Relaxed structures from a DFT study of S on Si's site at the double Shockley stacking fault (6,2) on (0001) in SiC (P63mc); 4H polytype

They can include metastable forms, forms that only their symmetry keeps from distorting, and reference structures, such as a clean host or a free molecule. Many lattices were held, and may come from another functional. Learned potentials proposed many of the starting structures, and made any amorphous part.

A periodic cell with the fault and a point defect at one site (144 C, 1 S and 143 Si atoms), relaxed in r2SCAN:
288
Lattice="9.2277 -5.3276 0 0 10.6552 0 -1.538 0.8879 30.1994" pbc="T T T"
Si 7.687 -2.666 0.006
Si 3.074 -0.003 0.007
Si 6.149 -0.003 0.007
Si 9.225 -0.003 0.006
Si 1.536 2.661 0.007
Si 4.612 2.661 0.007
Si 7.688 2.661 0.006
Si 3.074 5.324 0.006
Si 6.149 5.325 0.006
Si 9.226 5.325 0.007
Si 1.536 7.989 0.007
Si 4.611 7.989 0.007
C 7.69 -2.666 1.892
C 3.076 -0.002 1.892
C 6.152 -0.002 1.892
C 1.538 2.662 1.892
C 4.614 2.662 1.892
C 7.69 2.662 1.892
C 0 5.325 1.891
C 3.076 5.325 1.891
C 6.152 5.325 1.891
C 1.538 7.989 1.892
C 4.614 7.99 1.892
C 0 10.653 1.892
Si 6.152 -1.778 2.526
Si 1.538 0.886 2.526
Si 4.614 0.886 2.526
Si 7.69 0.886 2.526
Si 0 3.55 2.526
Si 3.076 3.55 2.526
Si 6.152 3.55 2.526
Si 1.538 6.214 2.526
Si 4.614 6.214 2.526
Si 7.69 6.214 2.526
Si 0 8.877 2.526
Si 3.076 8.877 2.526
C 7.692 -4.441 4.417
C 3.078 -1.777 4.417
C 6.154 -1.777 4.417
C 1.54 0.887 4.417
C 4.616 0.887 4.417
C 7.692 0.887 4.417
C 0.002 3.551 4.417
C 3.078 3.551 4.417
C 6.154 3.551 4.417
C 1.54 6.215 4.417
C 4.616 6.215 4.417
C 0.002 8.878 4.417
Si 4.616 -2.665 5.044
Si 7.692 -2.665 5.044
Si 0.002 -0.001 5.045
Si 3.078 -0.001 5.045
Si 6.154 -0.001 5.044
Si 1.54 2.663 5.045
Si 4.616 2.663 5.044
Si 7.692 2.663 5.044
Si 0.002 5.327 5.044
Si 3.078 5.327 5.044
Si 6.154 5.327 5.044
Si 1.54 7.991 5.044
C 4.617 -2.663 6.929
C 7.693 -2.663 6.929
C 0.003 0.001 6.929
C 3.079 0.001 6.929
C 6.155 0.001 6.929
C 1.541 2.665 6.929
C 4.617 2.665 6.929
C 7.693 2.665 6.929
C 0.003 5.329 6.929
C 3.079 5.329 6.929
C 6.155 5.329 6.929
C 1.541 7.992 6.929
Si 6.155 -3.55 7.564
Si 1.542 -0.887 7.564
Si 4.617 -0.887 7.563
Si 7.693 -0.887 7.563
Si 0.003 1.777 7.564
Si 3.08 1.777 7.564
Si 6.155 1.777 7.563
Si 1.542 4.441 7.563
Si 4.617 4.441 7.563
Si 7.693 4.441 7.563
Si 0.004 7.105 7.564
Si 3.079 7.105 7.563
C 6.157 -3.549 9.455
C 1.543 -0.885 9.455
C 4.619 -0.885 9.454
C 7.695 -0.885 9.455
C 0.005 1.779 9.455
C 3.081 1.779 9.455
C 6.157 1.779 9.455
C 1.543 4.443 9.454
C 4.619 4.443 9.455
C 7.695 4.442 9.455
C 0.005 7.106 9.455
C 3.081 7.106 9.455
Si 4.619 -2.661 10.082
Si 7.695 -2.661 10.083
Si 0.005 0.003 10.082
Si 3.081 0.003 10.082
Si 6.157 0.003 10.082
Si 1.543 2.667 10.082
Si 4.62 2.667 10.083
Si 7.695 2.667 10.082
Si 0.005 5.33 10.082
Si 3.081 5.331 10.082
Si 6.157 5.33 10.082
Si 1.543 7.994 10.083
C 4.62 -2.66 11.968
C 7.695 -2.66 11.97
C 0.006 0.004 11.969
C 3.083 0.004 11.968
C 6.158 0.004 11.968
C 1.544 2.668 11.968
C 4.622 2.669 11.97
C 7.696 2.668 11.968
C 0.006 5.331 11.968
C 3.082 5.332 11.968
C 6.158 5.332 11.968
C 1.544 7.994 11.97
Si 7.695 -4.436 12.596
Si 3.082 -1.773 12.595
Si 6.157 -1.771 12.597
Si 1.544 0.892 12.593
Si 4.621 0.892 12.595
Si 7.696 0.892 12.596
Si 0.006 3.556 12.595
Si 3.083 3.557 12.595
Si 6.16 3.557 12.598
Si 1.544 6.218 12.597
Si 4.62 6.22 12.596
Si 0.006 8.883 12.596
C 7.695 -4.435 14.485
C 3.082 -1.773 14.484
C 6.155 -1.77 14.487
C 1.545 0.892 14.482
C 4.622 0.893 14.483
C 7.696 0.892 14.483
C 0.006 3.556 14.484
C 3.084 3.557 14.483
C 6.163 3.559 14.489
C 1.544 6.216 14.487
C 4.62 6.22 14.483
C 0.007 8.882 14.485
Si 6.155 -3.546 15.109
Si 1.544 -0.885 15.1
Si 4.616 -0.882 15.109
Si 7.694 -0.883 15.108
Si 0.005 1.781 15.1
Si 3.085 1.781 15.098
Si 6.161 1.781 15.109
Si 1.544 4.439 15.11
Si 4.623 4.445 15.109
Si 7.701 4.446 15.113
Si 0.006 7.104 15.109
Si 3.082 7.105 15.108
C 6.154 -3.546 16.999
C 1.543 -0.887 16.997
C 4.611 -0.88 17.011
C 7.691 -0.885 16.998
C 0.004 1.779 16.997
C 3.086 1.781 16.993
C 6.16 1.781 16.998
C 1.544 4.432 17.011
C 4.623 4.444 16.998
C 7.704 4.448 17.017
C 0.007 7.102 16.999
C 3.079 7.103 16.998
Si 4.612 -2.662 17.619
Si 7.687 -2.658 17.617
Si 0.019 0.011 17.593
Si 3.067 0.013 17.587
Si 6.155 0.007 17.619
Si 1.545 2.65 17.587
Si 4.626 2.671 17.616
Si 7.7 2.664 17.621
Si 0.001 5.325 17.619
Si 3.084 5.327 17.62
Si 6.157 5.336 17.621
Si 1.541 7.986 17.617
C 7.684 -2.66 19.51
C 4.602 -2.647 19.508
C 0.053 0.03 19.54
C 3.022 0.041 19.531
C 6.139 0.004 19.508
C 1.546 2.598 19.531
C 4.624 2.67 19.507
C 7.701 2.672 19.509
C 0.009 5.309 19.508
C 3.073 5.315 19.508
C 6.165 5.333 19.509
C 1.538 7.985 19.51
Si 6.14 -1.769 20.135
S 1.535 0.887 20.121
Si 4.632 0.916 20.147
Si 7.69 0.884 20.134
Si -0.029 3.549 20.149
Si 3.109 3.553 20.147
Si 6.162 3.558 20.135
Si 1.539 6.203 20.136
Si 4.611 6.218 20.134
Si 3.058 8.856 20.149
Si 7.67 -4.414 20.15
Si 0.012 8.85 20.151
C 1.527 0.882 21.945
C 6.143 -1.777 22.021
C 4.61 0.886 22.02
C 7.684 0.884 22.02
C -0.007 3.55 22.022
C 3.072 3.55 22.02
C 6.148 3.55 22.02
C 1.532 6.21 22.021
C 4.607 6.214 22.02
C 7.679 6.213 22.023
C -0.008 8.872 22.024
C 3.07 8.875 22.022
Si 4.609 -0.892 22.65
Si -0.037 1.788 22.641
Si 3.096 1.788 22.636
Si 1.532 4.439 22.65
Si 1.53 9.73 22.641
Si 7.676 -0.888 22.652
Si 6.152 1.777 22.651
Si 4.614 4.44 22.651
Si 7.68 4.435 22.651
Si -0.007 7.092 22.653
Si 3.069 7.093 22.652
Si 6.138 7.104 22.653
C 4.605 -0.894 24.541
C 7.681 -0.894 24.543
C -0.002 1.766 24.527
C 3.056 1.765 24.524
C 6.141 1.77 24.543
C 1.528 4.435 24.541
C 4.604 4.434 24.543
C 7.679 4.434 24.542
C -0.009 7.099 24.544
C 3.066 7.099 24.543
C 6.143 7.098 24.544
C 1.528 9.771 24.528
Si 6.144 -1.781 25.17
Si 1.528 0.882 25.167
Si 4.605 0.88 25.164
Si 7.681 0.883 25.17
Si -0.007 3.548 25.165
Si 3.065 3.548 25.164
Si 6.142 3.546 25.169
Si 1.529 6.212 25.17
Si 4.605 6.211 25.17
Si 7.68 6.208 25.165
Si -0.011 8.875 25.166
Si 3.069 8.875 25.165
C 4.606 0.885 27.05
C 3.07 3.545 27.05
C 6.145 -1.779 27.055
C 1.532 0.884 27.05
C 7.684 0.884 27.055
C -0.005 3.545 27.051
C 6.147 3.548 27.054
C 1.532 6.211 27.054
C 4.608 6.212 27.055
C 7.686 6.213 27.051
C -0.004 8.876 27.051
C 3.068 8.877 27.051
Si 7.684 -2.667 27.687
Si 3.07 -0.004 27.687
Si 6.145 -0.003 27.687
Si 1.533 2.66 27.687
Si 4.609 2.66 27.687
Si 7.685 2.66 27.687
Si -0.005 5.323 27.687
Si 3.071 5.323 27.687
Si 6.147 5.324 27.687
Si 1.533 7.987 27.687
Si 4.608 7.988 27.687
Si -0.005 10.651 27.687
C 7.687 -2.667 29.579
C 3.073 -0.003 29.578
C 6.148 -0.002 29.578
C 1.535 2.66 29.578
C 4.611 2.661 29.578
C 7.688 2.661 29.578
C -0.003 5.324 29.578
C 3.073 5.324 29.578
C 6.15 5.325 29.578
C 1.535 7.988 29.578
C 4.61 7.989 29.578
C -0.002 10.652 29.578

A periodic cell with the fault and a point defect at one site (144 C, 1 S and 143 Si atoms), relaxed in r2SCAN:
288
Lattice="9.2277 -5.3276 0 0 10.6552 0 -1.538 0.8879 30.1994" pbc="T T T"
Si 4.613 -2.664 0.01
Si 7.689 -2.664 0.01
Si -0.001 0 0.01
Si 3.075 0 0.01
Si 6.151 0 0.01
Si 1.537 2.663 0.01
Si 4.613 2.664 0.01
Si 7.689 2.664 0.01
Si -0.001 5.327 0.01
Si 3.075 5.327 0.01
Si 6.151 5.327 0.01
Si 1.537 7.991 0.01
C 4.614 -2.664 1.896
C 7.69 -2.665 1.897
C 0 -0.001 1.896
C 3.076 -0.001 1.896
C 6.152 -0.001 1.896
C 1.538 2.663 1.896
C 4.614 2.663 1.896
C 7.69 2.663 1.896
C 0 5.327 1.896
C 3.076 5.327 1.896
C 6.152 5.327 1.896
C 1.538 7.991 1.896
Si 7.69 -4.44 2.526
Si 3.076 -1.777 2.525
Si 6.152 -1.777 2.525
Si 1.538 0.887 2.525
Si 4.614 0.887 2.525
Si 7.69 0.887 2.525
Si 0 3.551 2.525
Si 3.076 3.551 2.525
Si 6.152 3.551 2.525
Si 1.538 6.215 2.525
Si 4.614 6.215 2.525
Si 0 8.879 2.526
C 7.69 -4.441 4.418
C 3.076 -1.777 4.417
C 6.152 -1.777 4.418
C 1.538 0.887 4.418
C 4.614 0.887 4.417
C 7.69 0.887 4.417
C 0 3.551 4.418
C 3.076 3.551 4.418
C 6.152 3.551 4.417
C 1.538 6.214 4.417
C 4.614 6.215 4.417
C 0 8.878 4.418
Si 7.69 -2.665 5.039
Si 3.076 -0.001 5.039
Si 6.152 0 5.039
Si 1.538 2.663 5.04
Si 4.614 2.663 5.039
Si 7.69 2.663 5.039
Si 0 5.327 5.039
Si 3.076 5.327 5.039
Si 6.152 5.327 5.039
Si 1.539 7.99 5.039
Si 4.614 7.99 5.039
Si 0 10.654 5.039
C 7.689 -2.664 6.925
C 3.077 -0.001 6.925
C 6.152 0 6.925
C 1.538 2.663 6.926
C 4.615 2.663 6.925
C 7.689 2.662 6.925
C 0 5.328 6.925
C 3.076 5.328 6.925
C 6.151 5.326 6.925
C 1.539 7.99 6.925
C 4.613 7.99 6.925
C 0 10.654 6.926
Si 4.616 -0.89 7.555
Si 7.689 -0.887 7.553
Si 0 1.775 7.554
Si 3.078 1.775 7.553
Si 6.152 1.775 7.557
Si 1.538 4.441 7.553
Si 4.612 4.438 7.555
Si 7.689 4.438 7.553
Si 0 7.105 7.555
Si 3.076 7.103 7.557
Si 6.15 7.102 7.553
Si 1.539 9.765 7.553
C 1.542 -0.891 9.445
C 4.618 -0.891 9.447
C 7.69 -0.885 9.445
C 0 1.775 9.447
C 3.08 1.773 9.445
C 1.539 4.442 9.445
C 4.611 4.437 9.447
C 7.687 4.437 9.445
C 0 7.107 9.447
C 6.149 7.101 9.445
C 6.152 1.775 9.452
C 3.076 7.103 9.452
Si 4.614 -2.665 10.075
Si 7.685 -2.661 10.06
Si 3.082 -0.004 10.065
Si 6.152 -0.001 10.075
Si 1.544 2.666 10.06
Si 4.614 2.663 10.075
Si 7.69 2.663 10.075
Si 0.001 5.332 10.065
Si 3.076 5.327 10.075
Si 6.147 5.324 10.065
Si 1.538 7.991 10.075
Si 0.001 10.648 10.06
C 7.68 -2.658 11.944
C 3.082 -0.004 11.949
C 1.551 2.67 11.944
C 0.001 5.333 11.95
C 6.148 5.324 11.95
C 0.001 10.641 11.944
C 4.613 -2.663 11.966
C 6.151 0 11.966
C 4.617 2.664 11.966
C 7.691 2.661 11.967
C 3.079 5.328 11.966
C 1.539 7.988 11.966
Si 7.695 -4.438 12.539
Si 1.535 0.889 12.539
Si 0.001 3.547 12.539
Si 3.074 -1.775 12.59
Si 6.149 -1.774 12.588
Si 4.611 0.889 12.59
Si 7.691 0.883 12.59
Si 3.081 3.553 12.588
Si 6.156 3.553 12.59
Si 1.539 6.211 12.59
Si 4.618 6.217 12.59
Si 0.001 8.874 12.588
C 1.556 0.878 14.438
C 0.002 3.57 14.438
C 7.675 6.206 14.438
C 3.069 -1.766 14.481
C 6.154 -1.777 14.484
C 4.601 0.889 14.481
C 7.696 0.874 14.481
C 3.076 3.551 14.484
C 6.162 3.562 14.481
C 1.534 6.202 14.481
C 4.629 6.217 14.481
C 0.001 8.88 14.484
S 0.002 1.775 14.586
Si 6.147 -3.535 15.144
Si 4.609 -0.885 15.122
Si 7.673 -0.892 15.143
Si 3.083 1.792 15.143
Si 6.153 1.775 15.117
Si 1.557 4.436 15.143
Si 4.621 4.443 15.121
Si 7.703 4.425 15.144
Si 0.001 7.096 15.122
Si 3.077 7.103 15.117
Si 1.527 9.753 15.143
C 6.159 -3.549 17.011
C 1.534 -0.886 17.011
C 4.613 -0.888 17.004
C 7.691 -0.895 17.011
C 3.072 1.779 17.011
C 6.153 1.775 17.002
C 1.541 4.433 17.011
C 4.618 4.44 17.004
C 7.698 4.441 17.011
C 0.002 7.1 17.004
C 3.078 7.103 17.002
C 0.001 1.775 17.119
Si 4.618 -2.663 17.638
Si 7.722 -2.682 17.646
Si 0.002 0.035 17.646
Si 3.072 0.002 17.635
Si 6.153 -0.004 17.637
Si 1.509 2.646 17.646
Si 4.613 2.665 17.637
Si 7.694 2.664 17.638
Si 0.002 5.321 17.635
Si 3.078 5.324 17.638
Si 6.159 5.33 17.635
Si 1.537 7.992 17.637
C 4.613 -2.662 19.522
C 7.677 -2.656 19.541
C 3.075 0.001 19.52
C 6.15 0.001 19.522
C 1.552 2.671 19.541
C 4.617 2.665 19.522
C 7.692 2.66 19.522
C 0.001 5.324 19.52
C 3.08 5.328 19.522
C 6.155 5.328 19.52
C 1.539 7.988 19.522
C 0.001 10.639 19.541
Si 3.075 -1.775 20.147
Si 4.613 0.889 20.147
Si 7.691 0.885 20.147
Si 6.155 3.552 20.147
Si 1.539 6.213 20.147
Si 4.617 6.216 20.147
Si 7.695 -4.437 20.151
Si 6.15 -1.775 20.155
Si 1.534 0.89 20.151
Si 0.001 3.546 20.151
Si 3.079 3.553 20.155
Si 0.001 8.876 20.155
C 7.689 -4.44 22.039
C 3.074 -1.775 22.033
C 6.146 -1.772 22.041
C 1.538 0.888 22.039
C 4.612 0.889 22.033
C 7.689 0.887 22.034
C 0 3.553 22.039
C 3.081 3.555 22.041
C 6.153 3.553 22.033
C 1.538 6.214 22.033
C 4.615 6.217 22.033
C -0.001 8.873 22.041
Si 6.151 -3.55 22.665
Si 4.611 -0.886 22.666
Si 7.688 -0.888 22.665
Si 0 1.776 22.665
Si 3.076 1.778 22.665
Si 6.151 1.776 22.663
Si 1.539 4.439 22.665
Si 4.616 4.442 22.666
Si 7.691 4.439 22.665
Si 0 7.101 22.666
Si 3.075 7.104 22.663
Si 1.536 9.767 22.665
C 6.151 -3.551 24.558
C 1.537 -0.888 24.558
C 4.611 -0.886 24.558
C 7.688 -0.887 24.558
C -0.001 1.776 24.558
C 3.075 1.777 24.558
C 6.151 1.776 24.556
C 1.538 4.44 24.558
C 4.615 4.441 24.558
C 7.689 4.44 24.558
C -0.001 7.102 24.558
C 3.075 7.104 24.556
Si 7.689 -4.439 25.179
Si 3.074 -1.776 25.18
Si 6.15 -1.775 25.179
Si 1.537 0.888 25.179
Si 4.613 0.889 25.18
Si 7.689 0.888 25.18
Si -0.001 3.552 25.179
Si 3.076 3.553 25.179
Si 6.152 3.552 25.179
Si 1.538 6.215 25.18
Si 4.613 6.217 25.179
Si -0.001 8.879 25.179
C 7.689 -4.44 27.066
C 3.075 -1.776 27.066
C 6.151 -1.776 27.066
C 1.537 0.888 27.066
C 4.613 0.888 27.066
C 7.689 0.888 27.066
C -0.001 3.552 27.066
C 3.075 3.552 27.066
C 6.151 3.552 27.066
C 1.537 6.216 27.066
C 4.613 6.216 27.066
C -0.001 8.879 27.066
Si 4.613 -2.664 27.695
Si 7.689 -2.664 27.695
Si -0.001 0 27.695
Si 3.075 0 27.695
Si 6.151 0 27.695
Si 1.537 2.664 27.695
Si 4.613 2.664 27.695
Si 7.689 2.664 27.695
Si -0.001 5.328 27.695
Si 3.075 5.328 27.695
Si 6.151 5.328 27.695
Si 1.537 7.991 27.695
C 4.613 -2.664 29.587
C 7.689 -2.664 29.587
C -0.001 0 29.587
C 3.075 0 29.587
C 6.151 0 29.588
C 1.537 2.664 29.587
C 4.613 2.664 29.588
C 7.689 2.663 29.587
C -0.001 5.327 29.587
C 3.075 5.327 29.588
C 6.151 5.327 29.587
C 1.537 7.991 29.588

A periodic cell with the fault and a point defect at one site (144 C, 1 S and 143 Si atoms), relaxed in r2SCAN:
288
Lattice="9.2277 -5.3276 0 0 10.6552 0 -1.538 0.8879 30.1994" pbc="T T T"
Si 7.691 -2.666 0.008
Si 3.077 -0.002 0.008
Si 6.153 -0.002 0.008
Si 1.539 2.662 0.008
Si 4.615 2.662 0.008
Si 7.691 2.662 0.008
Si 0.001 5.326 0.008
Si 3.077 5.325 0.008
Si 6.153 5.326 0.008
Si 1.539 7.989 0.008
Si 4.615 7.989 0.008
Si 0.001 10.653 0.008
C 7.694 -2.667 1.894
C 3.08 -0.004 1.894
C 6.156 -0.004 1.894
C 1.542 2.66 1.894
C 4.618 2.66 1.894
C 7.694 2.66 1.894
C 0.005 5.324 1.894
C 3.08 5.324 1.894
C 6.156 5.324 1.894
C 1.542 7.988 1.894
C 4.618 7.988 1.894
C 0.004 10.652 1.894
Si 6.157 -1.78 2.526
Si 1.543 0.884 2.527
Si 4.619 0.884 2.526
Si 7.695 0.884 2.526
Si 0.005 3.548 2.526
Si 3.081 3.548 2.527
Si 6.157 3.548 2.527
Si 1.543 6.211 2.527
Si 4.619 6.211 2.526
Si 7.695 6.212 2.526
Si 0.005 8.875 2.527
Si 3.081 8.875 2.527
C 6.159 -1.781 4.418
C 1.545 0.883 4.419
C 4.622 0.883 4.419
C 7.698 0.883 4.419
C 0.007 3.546 4.419
C 3.083 3.546 4.419
C 6.16 3.546 4.419
C 1.546 6.21 4.419
C 4.621 6.21 4.419
C 7.697 6.21 4.419
C 0.008 8.874 4.419
C 3.083 8.874 4.419
Si 7.698 -2.669 5.044
Si 3.084 -0.006 5.043
Si 6.16 -0.005 5.043
Si 1.546 2.658 5.044
Si 4.622 2.659 5.044
Si 7.698 2.658 5.045
Si 0.008 5.322 5.044
Si 3.084 5.322 5.045
Si 6.16 5.322 5.044
Si 1.546 7.985 5.044
Si 4.622 7.985 5.043
Si 0.008 10.65 5.044
C 7.7 -2.671 6.93
C 3.086 -0.007 6.929
C 6.163 -0.006 6.928
C 1.548 2.657 6.93
C 4.624 2.658 6.93
C 7.7 2.657 6.931
C 0.01 5.32 6.931
C 3.086 5.32 6.931
C 6.162 5.321 6.931
C 1.547 7.984 6.93
C 4.624 7.983 6.928
C 0.01 10.648 6.93
Si 4.626 -0.896 7.559
Si 7.7 -0.895 7.561
Si 0.011 1.768 7.562
Si 3.087 1.769 7.561
Si 6.162 1.769 7.562
Si 1.548 4.432 7.564
Si 4.625 4.433 7.564
Si 7.7 4.433 7.564
Si 0.01 7.095 7.564
Si 3.086 7.096 7.562
Si 6.162 7.096 7.561
Si 1.549 9.76 7.561
C 4.63 -0.899 9.446
C 6.164 -3.56 9.455
C 7.701 -0.897 9.455
C 0.012 1.768 9.454
C 3.089 1.767 9.452
C 6.163 1.768 9.454
C 1.549 4.43 9.457
C 4.627 4.433 9.459
C 7.703 4.432 9.457
C 0.011 7.093 9.459
C 3.086 7.095 9.454
C 1.551 9.758 9.452
Si 7.702 -2.672 10.075
Si 0.017 -0.008 10.08
Si 3.093 -0.012 10.075
Si 6.162 -0.008 10.078
Si 1.552 2.651 10.081
Si 4.625 2.655 10.082
Si 7.7 2.656 10.082
Si 0.011 5.316 10.083
Si 3.087 5.32 10.082
Si 6.166 5.322 10.083
Si 1.549 7.983 10.082
Si 4.625 7.984 10.078
C 3.097 -0.014 11.946
C 7.701 -2.672 11.971
C 0.02 -0.007 11.966
C 6.164 -0.007 11.963
C 1.553 2.647 11.966
C 4.625 2.658 11.969
C 7.701 2.656 11.968
C 0.008 5.312 11.981
C 3.086 5.319 11.968
C 6.168 5.326 11.981
C 1.547 7.982 11.969
C 4.625 7.981 11.963
Si 7.722 -4.447 12.571
Si 3.088 -1.781 12.594
Si 6.152 -1.778 12.592
Si 1.566 0.87 12.622
Si 4.622 0.878 12.594
Si 7.695 0.882 12.598
Si 0.021 3.525 12.572
Si 3.084 3.542 12.596
Si 6.164 3.546 12.595
Si 1.547 6.206 12.595
Si 4.62 6.212 12.598
Si 0.011 8.875 12.596
C 1.63 0.833 14.443
C 6.137 -1.769 14.475
C 4.638 0.894 14.481
C 7.69 0.898 14.484
C 3.085 3.54 14.481
C -0.028 3.582 14.488
C 6.163 3.567 14.482
C 1.529 6.196 14.482
C 4.604 6.207 14.485
C 7.648 6.222 14.488
C 0.013 8.875 14.481
C 3.081 8.853 14.481
Si 6.11 -3.526 15.126
Si 1.554 -0.866 15.087
Si 4.601 -0.882 15.1
Si 7.645 -0.867 15.126
Si 3.063 1.748 15.087
Si 6.155 1.783 15.107
Si 1.569 4.427 15.113
Si 4.615 4.436 15.109
Si 7.715 4.417 15.113
Si 0.002 7.101 15.109
Si 3.07 7.094 15.107
S -0.425 2.02 15.284
C 4.605 -0.885 16.994
C 7.674 -0.868 17.007
C -0.035 1.794 17.027
C 3.075 1.775 16.986
C 6.147 1.784 16.996
C 1.53 4.436 16.993
C 4.608 4.44 16.995
C 7.687 4.446 16.993
C -0.004 7.105 16.995
C 3.064 7.101 16.996
C 6.126 7.104 17.007
C 1.537 9.765 16.986
Si 7.637 -2.635 17.632
Si 3.066 0.004 17.617
Si 6.135 0.013 17.628
Si 1.561 2.667 17.61
Si 4.607 2.665 17.616
Si 7.684 2.663 17.622
Si -0.011 5.335 17.625
Si 3.073 5.33 17.622
Si 6.138 5.33 17.625
Si 1.532 7.994 17.616
Si 4.593 7.996 17.628
Si 0.007 10.63 17.61
C 7.668 -2.653 19.518
C -0.012 0.015 19.495
C 3.065 0.004 19.507
C 6.138 0.007 19.514
C 1.518 2.664 19.496
C 4.602 2.668 19.507
C 7.68 2.669 19.507
C -0.009 5.332 19.509
C 3.065 5.331 19.507
C 6.142 5.33 19.509
C 1.527 7.997 19.507
C 4.599 7.997 19.513
Si 7.675 -4.432 20.133
Si 6.133 -1.767 20.144
Si 1.529 0.892 20.13
Si 4.601 0.893 20.137
Si 7.679 0.893 20.135
Si -0.016 3.557 20.133
Si 3.064 3.555 20.13
Si 6.141 3.555 20.135
Si 1.528 6.221 20.135
Si 4.603 6.22 20.135
Si -0.01 8.886 20.13
Si 3.063 8.885 20.137
C 6.139 -1.77 22.027
C 1.527 0.892 22.017
C 4.603 0.892 22.023
C 7.681 0.892 22.021
C -0.01 3.555 22.019
C 3.064 3.554 22.017
C 6.142 3.555 22.021
C 1.529 6.22 22.021
C 4.604 6.219 22.021
C 7.68 6.22 22.019
C -0.01 8.886 22.017
C 3.065 8.884 22.023
Si 1.529 -0.883 22.652
Si 4.602 -0.883 22.656
Si 7.68 -0.884 22.654
Si -0.01 1.78 22.652
Si 3.066 1.779 22.652
Si 6.142 1.779 22.653
Si 1.528 4.443 22.652
Si 4.604 4.442 22.651
Si 7.68 4.444 22.652
Si -0.009 7.108 22.651
Si 3.067 7.107 22.653
Si 6.142 7.107 22.653
C 4.606 -0.885 24.548
C 7.684 -0.886 24.546
C -0.007 1.778 24.545
C 3.068 1.778 24.545
C 6.145 1.778 24.546
C 1.531 4.442 24.545
C 4.607 4.441 24.544
C 7.683 4.442 24.545
C -0.006 7.107 24.544
C 3.07 7.106 24.546
C 6.145 7.105 24.546
C 1.531 9.77 24.545
Si 6.146 -1.774 25.171
Si 1.531 0.89 25.171
Si 4.607 0.89 25.171
Si 7.684 0.89 25.171
Si -0.006 3.554 25.17
Si 3.069 3.554 25.17
Si 6.146 3.553 25.17
Si 1.532 6.218 25.17
Si 4.608 6.217 25.171
Si 7.684 6.217 25.171
Si -0.006 8.882 25.17
Si 3.069 8.881 25.171
C 6.149 -1.776 27.057
C 1.535 0.888 27.057
C 4.611 0.889 27.058
C 7.687 0.888 27.057
C -0.003 3.552 27.057
C 3.073 3.552 27.057
C 6.149 3.552 27.057
C 1.535 6.216 27.057
C 4.611 6.216 27.057
C 7.687 6.216 27.057
C -0.003 8.88 27.057
C 3.072 8.88 27.058
Si 7.687 -2.664 27.69
Si 3.073 0 27.69
Si 6.149 0 27.689
Si 1.536 2.664 27.69
Si 4.611 2.664 27.69
Si 7.687 2.664 27.689
Si -0.002 5.327 27.689
Si 3.073 5.328 27.689
Si 6.149 5.327 27.689
Si 1.535 7.991 27.69
Si 4.611 7.991 27.689
Si -0.002 10.655 27.69
C 7.691 -2.666 29.582
C 3.077 -0.002 29.582
C 6.153 -0.002 29.582
C 1.539 2.662 29.582
C 4.615 2.662 29.582
C 7.69 2.662 29.582
C 0.001 5.326 29.582
C 3.077 5.326 29.582
C 6.153 5.326 29.582
C 1.539 7.99 29.582
C 4.615 7.99 29.582
C 0.001 10.653 29.582
